Relaxed structures from a DFT study of an adatom of F on free-standing monolayer SnO

They can include metastable forms and reference structures, such as a clean host or a free molecule. Learned potentials proposed many of the starting structures, and made any amorphous part.

A slab (FO50Sn50, charge +2, net moment 1 μB), relaxed in r2SCAN+rVV10:
101
Lattice="18.7767 0 0 0 18.7767 0 0 0 18" pbc="T T F"
Sn 16.759 2.01 7.168
Sn 1.87 2.177 7.158
Sn 16.92 16.598 7.153
Sn 2.057 16.738 7.167
Sn 13.226 1.714 7.336
Sn 5.65 2.017 7.324
Sn 9.58 5.471 7.307
Sn 5.715 5.556 7.339
Sn 9.391 9.37 7.277
Sn 9.193 13.301 7.305
Sn 13.059 13.262 7.339
Sn 13.111 16.784 7.332
Sn 5.558 17.039 7.337
Sn 9.473 1.781 7.397
Sn 13.184 5.614 7.376
Sn 1.743 5.768 7.391
Sn 16.747 5.841 7.395
Sn 5.744 9.208 7.422
Sn 13.06 9.554 7.446
Sn 2.04 12.914 7.395
Sn 17.028 13.029 7.387
Sn 5.623 13.118 7.38
Sn 9.273 17.008 7.403
Sn 1.922 9.292 7.46
Sn 16.837 9.496 7.46
O 1.869 0.184 8.169
O 16.947 18.567 8.183
O 15.121 16.668 8.331
O 18.6 1.923 8.382
O 3.654 2.121 8.353
O 13.258 3.632 8.434
O 16.774 3.843 8.353
O 7.712 5.499 8.423
O 3.712 5.628 8.408
O 9.548 7.42 8.368
O 13.069 7.631 8.449
O 9.271 11.336 8.353
O 15.044 13.184 8.404
O 11.065 13.291 8.43
O 2.032 14.904 8.355
O 5.539 15.103 8.428
O 0.217 16.828 8.374
O 5.491 0.196 8.51
O 11.421 1.702 8.534
O 15.134 1.738 8.549
O 7.531 1.916 8.484
O 1.665 3.882 8.518
O 5.739 11.117 8.466
O 17.112 14.908 8.53
O 11.218 16.888 8.483
O 13.28 18.583 8.543
O 9.581 3.616 8.572
O 11.415 5.546 8.635
O 18.577 5.79 8.589
O 5.786 7.322 8.615
O 3.905 9.191 8.569
O 7.623 9.245 8.577
O 18.758 9.399 8.556
O 11.194 9.513 8.582
O 14.863 9.593 8.61
O 12.989 11.469 8.584
O 0.192 12.99 8.572
O 7.394 13.2 8.642
O 9.189 15.164 8.562
O 3.672 17.006 8.563
O 7.34 17.067 8.561
O 9.37 0.009 8.72
O 5.669 3.81 8.652
O 14.924 5.724 8.684
O 1.842 7.502 8.742
O 16.723 7.692 8.665
O 2.037 11.079 8.689
O 16.907 11.305 8.737
O 3.872 13.012 8.674
O 13.089 15.003 8.659
Sn 0.022 18.763 8.941
Sn 3.632 0.179 9.595
Sn 11.071 11.437 9.625
Sn 15.162 18.587 9.599
Sn 11.423 3.617 9.728
Sn 7.627 3.731 9.718
Sn 15.027 3.713 9.698
Sn 3.694 3.84 9.675
Sn 18.602 3.841 9.662
Sn 7.71 7.341 9.666
Sn 11.264 7.505 9.664
Sn 7.545 11.234 9.68
Sn 0.191 14.93 9.658
Sn 3.776 15.026 9.698
Sn 15.08 14.964 9.674
Sn 7.356 15.136 9.734
Sn 11.13 15.069 9.72
Sn 7.41 0.112 9.761
Sn 3.828 7.373 9.757
Sn 14.874 7.637 9.791
Sn 18.672 7.589 9.826
Sn 3.917 11.109 9.783
Sn 0.089 11.201 9.828
Sn 14.948 11.432 9.756
Sn 11.337 18.682 9.76
F 0.028 18.756 10.847

A slab (FO50Sn50, charge +1), relaxed in r2SCAN+rVV10:
101
Lattice="18.7767 0 0 0 18.7767 0 0 0 18" pbc="T T F"
Sn 16.955 12.909 7.147
Sn 12.908 13.08 7.147
Sn 17.131 16.959 7.146
Sn 13.08 17.135 7.147
Sn 9.317 1.832 7.327
Sn 1.833 1.941 7.326
Sn 5.438 1.869 7.322
Sn 13.278 1.893 7.331
Sn 17.055 2.006 7.315
Sn 9.391 5.439 7.323
Sn 5.629 5.634 7.294
Sn 1.87 5.824 7.323
Sn 9.434 9.318 7.326
Sn 12.989 9.253 7.317
Sn 1.942 9.435 7.326
Sn 5.823 9.395 7.322
Sn 16.759 9.371 7.332
Sn 2.005 12.988 7.315
Sn 9.375 13.278 7.33
Sn 1.892 16.758 7.331
Sn 9.257 17.054 7.315
Sn 13.151 5.519 7.38
Sn 16.892 5.74 7.38
Sn 5.744 13.15 7.38
Sn 5.523 16.887 7.38
O 17.099 0.006 8.3
O 12.943 11.255 8.299
O 0.003 12.943 8.299
O 14.783 13.132 8.286
O 16.906 14.788 8.282
O 13.128 15.256 8.28
O 15.251 16.913 8.282
O 11.256 17.102 8.3
O 7.334 1.849 8.41
O 11.337 1.803 8.382
O 1.851 3.925 8.406
O 9.414 7.335 8.41
O 3.925 9.418 8.407
O 18.698 9.464 8.384
O 9.465 11.338 8.383
O 1.803 18.696 8.383
O 5.425 0 8.527
O 13.325 0.005 8.521
O 15.226 1.886 8.506
O 5.483 3.758 8.471
O 17.002 3.867 8.526
O 11.259 5.423 8.526
O 7.503 5.487 8.473
O 0.006 5.838 8.53
O 3.755 5.78 8.476
O 13.044 7.391 8.527
O 5.775 7.509 8.474
O 14.815 9.375 8.512
O 5.839 11.261 8.53
O 16.711 11.263 8.52
O 3.868 13.042 8.523
O 11.264 13.325 8.522
O 1.884 14.814 8.511
O 9.38 15.224 8.506
O 0 16.713 8.519
O 7.396 16.997 8.526
O 9.3 0.073 8.629
O 3.576 1.907 8.601
O 0.075 1.959 8.629
O 9.35 3.577 8.601
O 13.244 3.654 8.596
O 15.023 5.629 8.578
O 16.798 7.607 8.593
O 1.909 7.691 8.598
O 11.193 9.298 8.629
O 7.688 9.354 8.598
O 1.959 11.194 8.63
O 7.612 13.242 8.593
O 5.635 15.017 8.581
O 3.656 16.792 8.592
Sn 15.017 15.023 8.945
Sn 11.286 0.046 9.646
Sn 18.75 11.222 9.646
Sn 11.222 11.285 9.646
Sn 14.817 11.268 9.597
Sn 18.768 14.818 9.596
Sn 11.27 15.223 9.595
Sn 0.044 18.75 9.646
Sn 15.222 18.772 9.595
Sn 7.354 0.067 9.705
Sn 11.277 3.603 9.706
Sn 7.399 3.672 9.668
Sn 15.127 3.75 9.735
Sn 0.071 3.906 9.705
Sn 3.67 3.861 9.667
Sn 7.591 7.403 9.668
Sn 11.196 7.353 9.705
Sn 14.917 7.508 9.736
Sn 3.86 7.596 9.668
Sn 18.762 7.661 9.706
Sn 3.907 11.197 9.705
Sn 7.663 11.278 9.705
Sn 3.753 14.913 9.735
Sn 7.515 15.123 9.735
Sn 3.604 18.758 9.705
F 15.017 15.03 10.854

A slab (FO50Sn50, charge +1), relaxed in r2SCAN+rVV10:
101
Lattice="18.7767 0 0 0 18.7767 0 0 0 18" pbc="T T F"
Sn 13.15 1.849 7.162
Sn 17.011 2.022 7.156
Sn 17.21 16.624 7.173
Sn 13.044 16.708 7.15
Sn 9.399 1.798 7.319
Sn 1.821 2.031 7.313
Sn 9.537 5.512 7.32
Sn 5.729 5.558 7.317
Sn 1.807 5.721 7.313
Sn 13.141 5.687 7.326
Sn 16.75 5.812 7.32
Sn 5.774 9.245 7.293
Sn 1.934 9.288 7.317
Sn 9.426 9.391 7.317
Sn 2.025 12.983 7.322
Sn 17.002 13.008 7.32
Sn 5.624 13.118 7.321
Sn 13.068 13.194 7.307
Sn 9.246 13.256 7.31
Sn 1.956 16.888 7.326
Sn 9.202 16.968 7.317
Sn 5.559 1.971 7.359
Sn 13.031 9.524 7.363
Sn 16.805 9.472 7.368
Sn 5.496 17.021 7.371
O 15.238 16.719 8.22
O 17.061 18.677 8.193
O 15.115 1.751 8.344
O 13.237 3.645 8.339
O 16.781 3.834 8.345
O 11.211 16.889 8.297
O 13.271 18.557 8.332
O 1.814 0.107 8.403
O 11.413 1.698 8.403
O 7.501 1.888 8.438
O 3.763 5.647 8.371
O 9.516 7.424 8.405
O 13.064 7.602 8.449
O 3.895 9.211 8.419
O 18.755 9.376 8.425
O 5.725 11.145 8.401
O 9.318 11.359 8.413
O 15.028 13.164 8.388
O 11.13 13.311 8.443
O 1.993 14.918 8.405
O 5.534 15.084 8.431
O 18.692 1.989 8.496
O 3.628 2.051 8.511
O 9.549 3.593 8.529
O 1.742 3.919 8.538
O 7.688 5.492 8.461
O 18.603 5.771 8.452
O 5.8 7.363 8.527
O 7.631 9.296 8.548
O 14.871 9.548 8.544
O 2.021 11.086 8.533
O 0.165 12.975 8.471
O 17.09 14.861 8.474
O 13.144 15.062 8.533
O 9.21 15.158 8.526
O 0.13 16.805 8.54
O 7.337 17.04 8.538
O 5.484 0.16 8.577
O 5.647 3.784 8.624
O 11.38 5.535 8.597
O 14.914 5.707 8.619
O 1.859 7.496 8.605
O 16.728 7.652 8.565
O 11.196 9.486 8.617
O 16.895 11.275 8.643
O 13.007 11.435 8.554
O 3.847 13.02 8.595
O 7.411 13.203 8.573
O 3.675 16.984 8.644
O 9.358 18.773 8.606
Sn 15.183 18.607 8.944
Sn 0.019 0.014 9.601
Sn 15.01 3.753 9.613
Sn 18.649 3.889 9.645
Sn 15.109 14.964 9.594
Sn 11.164 15.105 9.637
Sn 11.303 18.674 9.607
Sn 3.63 0.14 9.715
Sn 7.413 0.089 9.724
Sn 11.399 3.617 9.653
Sn 7.596 3.705 9.695
Sn 3.694 3.879 9.692
Sn 3.842 7.433 9.659
Sn 7.66 7.397 9.664
Sn 11.265 7.516 9.698
Sn 14.886 7.64 9.728
Sn 18.703 7.576 9.691
Sn 3.893 11.093 9.666
Sn 0.098 11.17 9.698
Sn 7.513 11.24 9.661
Sn 11.133 11.408 9.688
Sn 14.945 11.376 9.713
Sn 0.165 14.873 9.661
Sn 3.761 14.978 9.698
Sn 7.364 15.099 9.698
F 15.267 18.533 10.85

A slab (FO50Sn50, net moment 1 μB), relaxed in r2SCAN+rVV10:
101
Lattice="18.7767 0 0 0 18.7767 0 0 0 18" pbc="T T F"
Sn 1.995 1.727 7.301
Sn 5.751 1.749 7.291
Sn 9.345 1.936 7.334
Sn 16.886 1.877 7.341
Sn 2.027 5.526 7.274
Sn 17.042 5.495 7.287
Sn 5.59 5.691 7.3
Sn 13.092 5.672 7.343
Sn 9.208 5.808 7.324
Sn 13.267 9.261 7.291
Sn 17.037 9.273 7.291
Sn 1.844 9.449 7.31
Sn 9.329 9.423 7.301
Sn 5.473 9.55 7.309
Sn 9.497 12.994 7.269
Sn 13.289 13.02 7.294
Sn 5.58 13.18 7.309
Sn 5.748 16.762 7.289
Sn 9.53 16.763 7.278
Sn 13.144 16.916 7.33
Sn 16.877 13.208 7.354
Sn 1.711 13.312 7.363
Sn 1.81 16.913 7.357
Sn 16.755 17.04 7.467
Sn 12.958 2.076 7.598
O 12.818 0.149 8.23
O 14.88 2.205 8.248
O 5.693 3.697 8.347
O 0.101 1.813 8.406
O 2.073 3.596 8.435
O 9.219 3.914 8.428
O 0.194 5.472 8.435
O 15.081 5.551 8.373
O 11.105 5.793 8.424
O 1.954 7.462 8.355
O 5.489 7.656 8.404
O 11.319 9.318 8.352
O 7.367 9.529 8.406
O 16.97 11.196 8.37
O 1.74 11.401 8.442
O 11.424 12.947 8.433
O 7.567 13.069 8.357
O 3.63 13.284 8.436
O 9.554 14.832 8.423
O 13.204 14.921 8.39
O 3.824 16.822 8.367
O 9.475 18.727 8.365
O 3.936 1.702 8.473
O 17.07 7.324 8.459
O 15.196 9.205 8.454
O 13.312 11.078 8.468
O 16.748 15.145 8.527
O 7.704 16.735 8.452
O 18.649 17.039 8.53
O 5.813 18.597 8.459
O 7.574 1.816 8.573
O 17.013 3.694 8.582
O 3.826 5.584 8.573
O 7.352 5.779 8.575
O 13.203 7.441 8.579
O 9.238 7.66 8.576
O 0.062 9.319 8.571
O 3.619 9.531 8.563
O 9.439 11.191 8.566
O 5.499 11.405 8.563
O 15.088 13.051 8.582
O 18.635 13.271 8.616
O 5.711 14.963 8.57
O 1.75 15.156 8.624
O 11.33 16.792 8.574
O 1.965 18.699 8.585
O 16.78 0.198 8.702
O 11.103 2.083 8.657
O 12.951 3.924 8.676
O 14.816 17.019 8.697
Sn 0.173 3.638 9.637
Sn 3.88 3.635 9.63
Sn 15.065 3.799 9.639
Sn 0.137 7.382 9.628
Sn 15.161 7.384 9.636
Sn 3.709 7.555 9.649
Sn 11.383 11.138 9.628
Sn 15.15 11.128 9.642
Sn 7.472 11.312 9.648
Sn 7.648 14.891 9.623
Sn 11.383 14.853 9.627
Sn 3.889 18.641 9.645
Sn 7.64 18.639 9.632
Sn 11.229 18.742 9.625
Sn 7.428 3.798 9.654
Sn 11.027 3.992 9.726
Sn 11.219 7.583 9.655
Sn 7.337 7.679 9.667
Sn 18.728 11.293 9.673
Sn 3.611 11.417 9.676
Sn 3.733 15.068 9.672
Sn 0.023 0.05 9.76
Sn 14.961 14.998 9.753
Sn 18.619 15.172 9.783
Sn 15.197 18.597 10.068
F 16.57 17.21 10.731

A slab (FO50Sn50, net moment 1 μB), relaxed in r2SCAN+rVV10:
101
Lattice="18.7767 0 0 0 18.7767 0 0 0 18" pbc="T T F"
Sn 5.76 1.927 7.541
Sn 9.505 1.86 7.541
Sn 1.863 5.519 7.542
Sn 5.729 5.571 7.545
Sn 16.807 5.625 7.534
Sn 9.454 5.725 7.545
Sn 13.094 5.758 7.542
Sn 1.928 9.26 7.543
Sn 5.573 9.296 7.547
Sn 16.987 9.397 7.535
Sn 9.298 9.454 7.546
Sn 13.158 9.507 7.543
Sn 9.262 13.098 7.544
Sn 5.517 13.158 7.544
Sn 9.396 16.808 7.535
Sn 5.622 16.988 7.535
Sn 1.855 1.945 7.564
Sn 13.081 1.851 7.564
Sn 16.75 1.896 7.602
Sn 13.17 13.083 7.566
Sn 17.052 13.124 7.603
Sn 1.942 13.165 7.567
Sn 13.127 16.747 7.601
Sn 1.897 17.049 7.602
Sn 16.903 16.9 8.322
O 3.839 1.964 8.627
O 9.518 3.798 8.634
O 13.061 3.836 8.626
O 3.803 5.506 8.634
O 11.222 9.52 8.639
O 1.961 11.18 8.629
O 5.506 11.22 8.638
O 11.184 13.065 8.627
O 5.719 0.086 8.734
O 7.682 1.877 8.727
O 18.672 1.938 8.671
O 16.73 3.762 8.747
O 7.63 5.645 8.737
O 18.691 5.552 8.664
O 14.934 5.721 8.736
O 1.88 7.339 8.731
O 5.649 7.396 8.738
O 16.896 7.511 8.688
O 9.38 7.627 8.734
O 13.141 7.682 8.726
O 0.085 9.298 8.735
O 7.399 9.378 8.737
O 15.104 9.472 8.667
O 7.339 13.143 8.73
O 15.131 13.087 8.672
O 9.299 14.938 8.739
O 1.936 15.126 8.671
O 5.549 15.105 8.667
O 11.261 16.729 8.746
O 7.508 16.899 8.686
O 9.47 18.69 8.667
O 13.087 18.668 8.671
O 1.897 0.184 8.82
O 11.296 1.843 8.838
O 14.841 1.893 8.822
O 1.847 3.73 8.841
O 5.792 3.745 8.784
O 11.279 5.787 8.786
O 3.746 9.231 8.785
O 9.234 11.281 8.786
O 13.176 11.299 8.841
O 17.068 11.258 8.751
O 0.182 13.123 8.825
O 3.726 13.173 8.842
O 13.129 14.842 8.825
O 3.76 17.067 8.752
O 16.771 0.129 8.896
O 17.035 14.892 8.893
O 14.895 16.768 8.893
O 0.133 17.032 8.897
Sn 3.823 0.145 9.905
Sn 3.823 3.736 9.897
Sn 7.669 3.763 9.898
Sn 11.288 3.818 9.897
Sn 14.879 3.821 9.905
Sn 18.677 3.756 9.902
Sn 3.767 7.355 9.899
Sn 18.769 7.421 9.878
Sn 7.515 7.511 9.916
Sn 15.025 7.601 9.878
Sn 11.258 7.666 9.899
Sn 0.143 11.196 9.907
Sn 3.735 11.198 9.899
Sn 7.357 11.258 9.9
Sn 11.202 11.292 9.899
Sn 15.121 11.269 9.904
Sn 11.2 14.881 9.907
Sn 7.419 15.028 9.879
Sn 3.753 15.12 9.904
Sn 11.268 18.675 9.902
Sn 7.599 18.77 9.877
Sn 14.852 0.028 10.038
Sn 0.033 0.173 10.038
Sn 14.997 14.853 10.039
Sn 0.172 14.992 10.04
F 16.9 16.895 10.466

A slab (FO50Sn50, net moment 1 μB), relaxed in HSE06:
101
Lattice="18.8887 0 0 0 18.8887 0 0 0 18" pbc="T T F"
Sn 1.997 1.743 7.247
Sn 5.785 1.769 7.232
Sn 17.139 5.527 7.239
Sn 2.031 5.562 7.22
Sn 5.606 5.743 7.241
Sn 13.342 9.322 7.23
Sn 17.138 9.332 7.229
Sn 9.367 9.499 7.24
Sn 5.48 9.63 7.249
Sn 9.551 13.076 7.218
Sn 13.363 13.112 7.246
Sn 5.781 16.863 7.229
Sn 9.585 16.865 7.237
Sn 16.952 1.893 7.32
Sn 9.386 1.959 7.291
Sn 13.155 5.724 7.292
Sn 9.24 5.869 7.265
Sn 1.838 9.517 7.252
Sn 5.598 13.273 7.251
Sn 16.965 13.3 7.294
Sn 1.7 13.411 7.302
Sn 1.811 17.03 7.295
Sn 13.216 17.045 7.317
Sn 16.828 17.169 7.431
Sn 13.009 2.108 7.599
O 12.852 0.178 8.19
O 14.935 2.261 8.201
O 0.097 1.829 8.349
O 5.72 3.732 8.274
O 15.161 5.594 8.311
O 1.955 7.512 8.284
O 5.494 7.728 8.331
O 11.379 9.384 8.272
O 7.382 9.613 8.331
O 17.069 11.27 8.29
O 7.603 13.154 8.285
O 13.277 15.014 8.348
O 3.843 16.928 8.289
O 9.518 18.845 8.311
O 3.966 1.711 8.402
O 2.088 3.613 8.371
O 9.248 3.968 8.358
O 0.197 5.498 8.373
O 11.143 5.861 8.355
O 17.175 7.363 8.391
O 15.294 9.259 8.38
O 13.397 11.142 8.398
O 1.725 11.492 8.366
O 11.495 13.02 8.374
O 3.624 13.387 8.363
O 9.615 14.916 8.366
O 7.752 16.828 8.392
O 5.852 18.705 8.382
O 7.609 1.838 8.515
O 17.105 3.72 8.537
O 3.84 5.626 8.507
O 7.37 5.844 8.505
O 13.275 7.498 8.517
O 9.265 7.736 8.506
O 0.055 9.38 8.506
O 3.613 9.611 8.498
O 9.486 11.265 8.505
O 5.503 11.498 8.497
O 15.178 13.133 8.517
O 5.737 15.056 8.506
O 16.827 15.261 8.46
O 11.39 16.899 8.536
O 18.737 17.168 8.459
O 1.977 18.816 8.518
O 11.139 2.127 8.61
O 12.989 3.976 8.617
O 18.724 13.374 8.551
O 1.738 15.273 8.554
O 16.857 0.217 8.689
O 14.89 17.14 8.689
Sn 11.448 11.204 9.549
Sn 7.684 14.979 9.549
Sn 0.172 3.662 9.568
Sn 3.902 3.662 9.55
Sn 7.456 3.843 9.575
Sn 15.145 3.85 9.583
Sn 0.132 7.432 9.551
Sn 15.247 7.44 9.559
Sn 3.714 7.614 9.569
Sn 11.267 7.651 9.575
Sn 7.357 7.751 9.584
Sn 15.24 11.197 9.559
Sn 7.498 11.394 9.568
Sn 18.825 11.375 9.591
Sn 3.607 11.507 9.596
Sn 11.445 14.94 9.567
Sn 3.739 15.173 9.59
Sn 3.913 18.756 9.56
Sn 7.672 18.755 9.559
Sn 11.265 18.86 9.578
Sn 0.022 0.062 9.691
Sn 11.061 4.052 9.656
Sn 15.044 15.087 9.691
Sn 18.716 15.282 9.703
Sn 15.291 18.706 10.07
F 16.644 17.354 10.782

A slab (FO50Sn50, charge -1), relaxed in r2SCAN+rVV10:
101
Lattice="18.7767 0 0 0 18.7767 0 0 0 18" pbc="T T F"
Sn 17.014 1.744 7.331
Sn 2.012 1.769 7.322
Sn 5.592 1.925 7.339
Sn 13.094 1.901 7.346
Sn 9.222 2.041 7.338
Sn 13.263 5.507 7.342
Sn 17.023 5.511 7.348
Sn 9.338 5.671 7.339
Sn 5.473 5.792 7.345
Sn 9.496 9.253 7.323
Sn 13.28 9.283 7.345
Sn 5.753 13.017 7.349
Sn 9.521 13.028 7.332
Sn 13.116 13.211 7.341
Sn 1.982 16.76 7.345
Sn 5.757 16.777 7.343
Sn 9.362 16.946 7.347
Sn 16.832 16.923 7.34
Sn 12.995 17.045 7.293
Sn 1.838 5.687 7.356
Sn 5.579 9.428 7.356
Sn 16.877 9.446 7.394
Sn 1.709 9.555 7.408
Sn 1.819 13.164 7.394
Sn 16.759 13.282 7.459
O 14.89 17.182 8.248
O 12.865 15.153 8.255
O 9.221 0.16 8.422
O 15.079 1.807 8.402
O 11.104 2.043 8.421
O 1.953 3.711 8.402
O 5.489 3.9 8.434
O 11.312 5.571 8.397
O 7.363 5.775 8.436
O 16.972 7.439 8.424
O 7.555 9.313 8.403
O 13.2 11.167 8.434
O 3.825 13.069 8.425
O 9.456 14.962 8.403
O 0.097 16.839 8.436
O 5.692 18.727 8.398
O 0.186 1.732 8.482
O 17.063 3.583 8.512
O 15.186 5.459 8.508
O 13.302 7.334 8.522
O 1.742 7.64 8.483
O 11.41 9.2 8.478
O 3.625 9.522 8.482
O 9.534 11.08 8.482
O 16.761 11.385 8.539
O 7.682 12.978 8.512
O 18.656 13.279 8.538
O 5.805 14.854 8.509
O 3.929 16.737 8.522
O 2.063 18.63 8.477
O 12.965 0.174 8.62
O 3.823 1.834 8.608
O 7.355 2.028 8.595
O 13.196 3.693 8.613
O 9.235 3.908 8.594
O 0.063 5.565 8.615
O 3.62 5.773 8.598
O 9.429 7.441 8.608
O 5.493 7.646 8.598
O 15.093 9.298 8.613
O 5.699 11.201 8.618
O 11.318 13.038 8.591
O 1.966 14.946 8.615
O 7.57 16.845 8.613
O 11.09 17.076 8.621
O 17.006 18.724 8.589
O 18.641 9.511 8.657
O 1.753 11.4 8.656
O 14.834 13.254 8.668
O 16.785 15.204 8.668
Sn 11.282 15.074 9.635
Sn 14.967 18.759 9.632
Sn 7.465 0.042 9.676
Sn 11.098 0.166 9.693
Sn 0.127 3.622 9.671
Sn 15.137 3.609 9.676
Sn 3.713 3.795 9.681
Sn 11.221 3.799 9.675
Sn 7.348 3.915 9.686
Sn 11.378 7.389 9.669
Sn 15.142 7.383 9.684
Sn 18.728 7.536 9.713
Sn 7.47 7.551 9.681
Sn 3.609 7.656 9.711
Sn 7.643 11.138 9.672
Sn 11.386 11.136 9.662
Sn 3.728 11.312 9.714
Sn 3.881 14.899 9.686
Sn 7.655 14.903 9.677
Sn 0.129 18.656 9.662
Sn 3.874 18.662 9.669
Sn 14.964 11.283 9.766
Sn 18.608 11.434 9.802
Sn 18.759 15.076 9.765
Sn 15.15 14.888 10
F 16.544 13.488 10.707

A slab (FO50Sn50, charge -1), relaxed in r2SCAN+rVV10:
101
Lattice="18.7767 0 0 0 18.7767 0 0 0 18" pbc="T T F"
Sn 5.581 1.838 7.348
Sn 9.501 2.01 7.318
Sn 13.285 1.978 7.343
Sn 5.476 5.47 7.337
Sn 1.839 5.578 7.346
Sn 9.343 5.59 7.331
Sn 13.266 5.756 7.335
Sn 17.025 5.753 7.338
Sn 9.224 9.22 7.327
Sn 5.595 9.336 7.329
Sn 13.096 9.363 7.335
Sn 2.016 9.495 7.314
Sn 17.016 9.523 7.322
Sn 12.997 12.996 7.283
Sn 9.363 13.096 7.334
Sn 16.836 13.118 7.336
Sn 1.985 13.281 7.341
Sn 5.758 13.264 7.334
Sn 13.122 16.831 7.339
Sn 5.754 17.026 7.34
Sn 9.524 17.016 7.324
Sn 1.71 1.71 7.399
Sn 16.878 1.816 7.388
Sn 1.82 16.875 7.388
Sn 16.759 16.755 7.458
O 14.892 12.859 8.238
O 12.864 14.888 8.246
O 13.206 0.095 8.436
O 7.558 1.952 8.395
O 16.973 3.825 8.414
O 7.368 5.486 8.426
O 11.317 5.692 8.391
O 5.492 7.361 8.426
O 1.955 7.553 8.394
O 11.106 9.221 8.41
O 15.08 9.458 8.39
O 9.222 11.104 8.408
O 5.695 11.312 8.387
O 0.103 13.201 8.434
O 9.457 15.08 8.391
O 3.827 16.974 8.417
O 9.536 0.185 8.478
O 3.625 1.743 8.473
O 11.416 2.061 8.476
O 1.742 3.625 8.473
O 13.307 3.928 8.515
O 15.188 5.806 8.5
O 17.064 7.684 8.502
O 0.188 9.532 8.472
O 2.068 11.409 8.471
O 3.933 13.303 8.517
O 5.807 15.188 8.499
O 18.657 16.759 8.535
O 7.683 17.065 8.504
O 16.764 18.653 8.535
O 5.7 0.065 8.609
O 15.098 1.965 8.612
O 5.495 3.618 8.592
O 9.435 3.822 8.603
O 3.621 5.491 8.588
O 0.064 5.7 8.606
O 9.239 7.354 8.585
O 13.198 7.572 8.602
O 7.358 9.234 8.585
O 3.827 9.427 8.6
O 12.965 11.092 8.609
O 17.009 11.317 8.583
O 11.089 12.966 8.609
O 7.572 13.196 8.602
O 1.97 15.095 8.611
O 11.32 17.004 8.584
O 1.753 18.641 8.648
O 18.642 1.753 8.65
O 16.789 14.832 8.669
O 14.839 16.783 8.67
Sn 14.967 11.281 9.623
Sn 11.281 14.965 9.625
Sn 7.644 0.127 9.665
Sn 11.388 0.127 9.66
Sn 3.609 3.609 9.702
Sn 7.473 3.712 9.674
Sn 18.729 3.73 9.704
Sn 11.383 3.874 9.664
Sn 15.146 3.882 9.678
Sn 7.352 7.347 9.677
Sn 3.716 7.468 9.672
Sn 11.224 7.466 9.666
Sn 0.128 7.643 9.662
Sn 15.139 7.657 9.666
Sn 11.098 11.098 9.68
Sn 7.468 11.221 9.664
Sn 0.133 11.383 9.656
Sn 3.879 11.376 9.662
Sn 3.886 15.143 9.679
Sn 7.657 15.138 9.666
Sn 3.73 18.73 9.705
Sn 18.762 14.964 9.763
Sn 18.612 18.608 9.794
Sn 14.969 18.757 9.765
Sn 15.15 15.144 9.998
F 16.544 16.537 10.717

A slab (FO50Sn50, charge -2, net moment 1 μB), relaxed in r2SCAN+rVV10:
101
Lattice="18.7767 0 0 0 18.7767 0 0 0 18" pbc="T T F"
Sn 5.468 1.959 7.232
Sn 2.057 13.05 7.2
Sn 5.721 13.147 7.233
Sn 9.311 13.218 7.238
Sn 16.989 16.761 7.199
Sn 5.539 17.061 7.201
Sn 9.334 17.107 7.188
Sn 13.407 1.755 7.323
Sn 1.667 1.874 7.268
Sn 9.488 1.887 7.251
Sn 9.504 5.44 7.275
Sn 5.61 5.526 7.259
Sn 13.224 5.645 7.286
Sn 1.754 5.764 7.266
Sn 16.856 5.796 7.298
Sn 5.794 9.215 7.256
Sn 9.368 9.267 7.284
Sn 1.971 9.441 7.27
Sn 12.985 9.457 7.289
Sn 16.832 9.628 7.279
Sn 13.003 13.213 7.329
Sn 1.77 16.756 7.297
Sn 13.292 16.834 7.273
Sn 16.9 1.787 7.362
Sn 16.938 13.331 7.428
O 0.158 12.843 8.058
O 7.459 1.963 8.228
O 7.574 5.397 8.337
O 0.036 9.55 8.339
O 5.835 11.138 8.274
O 9.293 11.246 8.293
O 2.165 14.884 8.261
O 5.663 15.162 8.266
O 9.272 15.219 8.275
O 11.214 17.065 8.267
O 5.502 0.176 8.431
O 11.501 1.795 8.372
O 3.523 1.947 8.4
O 13.334 3.729 8.385
O 1.698 3.878 8.367
O 16.878 3.866 8.392
O 3.663 5.659 8.36
O 9.433 7.282 8.4
O 13.072 7.553 8.433
O 16.837 7.752 8.439
O 3.958 9.25 8.379
O 14.853 9.522 8.374
O 12.923 15.096 8.43
O 3.711 17.006 8.391
O 7.433 17.137 8.362
O 1.724 18.744 8.38
O 9.383 0.16 8.508
O 5.495 3.736 8.525
O 11.384 5.505 8.468
O 15.036 5.78 8.512
O 18.68 5.835 8.489
O 5.745 7.303 8.474
O 1.865 7.619 8.501
O 11.109 9.328 8.548
O 2.164 11.201 8.496
O 12.883 11.293 8.461
O 7.51 13.222 8.504
O 11.046 13.229 8.523
O 14.752 13.178 8.527
O 15.204 16.609 8.495
O 13.36 18.62 8.493
O 16.961 18.682 8.519
O 18.702 1.921 8.582
O 9.537 3.608 8.557
O 7.606 9.193 8.563
O 16.797 11.299 8.633
O 4.062 13.059 8.554
O 18.768 16.692 8.612
O 15.143 1.821 8.657
O 16.951 14.281 9.331
Sn 7.432 0.157 9.547
Sn 0.057 11.387 9.545
Sn 3.818 15.024 9.535
Sn 7.458 15.198 9.511
Sn 11.121 15.189 9.539
Sn 3.594 0.043 9.562
Sn 11.465 3.638 9.607
Sn 7.506 3.653 9.578
Sn 3.564 3.796 9.574
Sn 15.106 3.79 9.647
Sn 18.688 3.865 9.616
Sn 7.593 7.283 9.612
Sn 11.261 7.42 9.629
Sn 3.79 7.47 9.593
Sn 14.971 7.686 9.6
Sn 18.724 7.733 9.6
Sn 3.986 11.176 9.593
Sn 7.546 11.232 9.573
Sn 11.088 11.302 9.621
Sn 14.89 11.346 9.65
Sn 11.372 18.758 9.57
Sn 15.187 18.534 9.741
Sn 18.747 18.689 9.716
Sn 14.999 14.92 9.871
Sn 18.592 15.208 10.163
F 17.124 16.537 10.812
